Relaxed crystal structures

TlInP2 (P-4m2), relaxed in r2SCAN+rVV10:
{"group": "P-4m2", "cell": {"a": 4.206, "c": 5.949}, "sites": [["In", "1a", 0, 0, 0], ["Tl", "1c", 0.5, 0.5, 0.5], ["P", "2g", 0, 0.5, 0.2432]]}

InSn3 (P-4m2), relaxed in r2SCAN+rVV10:
{"group": "P-4m2", "cell": {"a": 3.114, "c": 11.287}, "sites": [["In", "1a", 0, 0, 0], ["Sn", "1c", 0.5, 0.5, 0.5], ["Sn", "2g", 0, 0.5, 0.2455]]}

InSn3 (P-4m2), relaxed in PBEsol:
{"group": "P-4m2", "cell": {"a": 3.108, "c": 11.231}, "sites": [["In", "1a", 0, 0, 0], ["Sn", "1c", 0.5, 0.5, 0.5], ["Sn", "2g", 0, 0.5, 0.2468]]}

AuInTe2 (P-4m2), relaxed in r2SCAN+rVV10:
{"group": "P-4m2", "cell": {"a": 4.529, "c": 6.392}, "sites": [["In", "1a", 0, 0, 0], ["Au", "1c", 0.5, 0.5, 0.5], ["Te", "2g", 0, 0.5, 0.2648]]}

AuInTe2 (P-4m2), relaxed in r2SCAN:
{"group": "P-4m2", "cell": {"a": 4.555, "c": 6.433}, "sites": [["In", "1a", 0, 0, 0], ["Au", "1c", 0.5, 0.5, 0.5], ["Te", "2g", 0, 0.5, 0.2645]]}

HgInP2 (P-4m2), relaxed in r2SCAN+rVV10:
{"group": "P-4m2", "cell": {"a": 4.05, "c": 6.086}, "sites": [["In", "1a", 0, 0, 0], ["Hg", "1c", 0.5, 0.5, 0.5], ["P", "2g", 0, 0.5, 0.25]]}

CdInP2 (P-4m2), relaxed in r2SCAN+rVV10:
{"group": "P-4m2", "cell": {"a": 4.026, "c": 6.205}, "sites": [["In", "1a", 0, 0, 0], ["Cd", "1c", 0.5, 0.5, 0.5], ["P", "2g", 0, 0.5, 0.2465]]}

HgInP2 (I-42m), relaxed in r2SCAN+rVV10:
{"group": "I-42m", "cell": {"a": 5.229, "c": 15.236}, "sites": [["Hg", "4e", 0, 0, 0.0924], ["In", "4d", 0, 0.5, 0.25], ["P", "8i", 0.1577, 0.1577, 0.3599]]}

Pt2InP (P-4m2), relaxed in r2SCAN+rVV10:
{"group": "P-4m2", "cell": {"a": 4.249, "c": 4.738}, "sites": [["P", "1a", 0, 0, 0], ["In", "1c", 0.5, 0.5, 0.5], ["Pt", "2g", 0, 0.5, 0.1666]]}

KInTe2 (P-4m2), relaxed in r2SCAN+rVV10:
{"group": "P-4m2", "cell": {"a": 4.502, "c": 8.409}, "sites": [["In", "1a", 0, 0, 0], ["K", "1c", 0.5, 0.5, 0.5], ["Te", "2g", 0, 0.5, 0.1995]]}

In2GeTe (P-4m2), relaxed in PBEsol:
{"group": "P-4m2", "cell": {"a": 4.517, "c": 6.316}, "sites": [["Ge", "1a", 0, 0, 0], ["Te", "1c", 0.5, 0.5, 0.5], ["In", "2g", 0, 0.5, 0.2094]]}
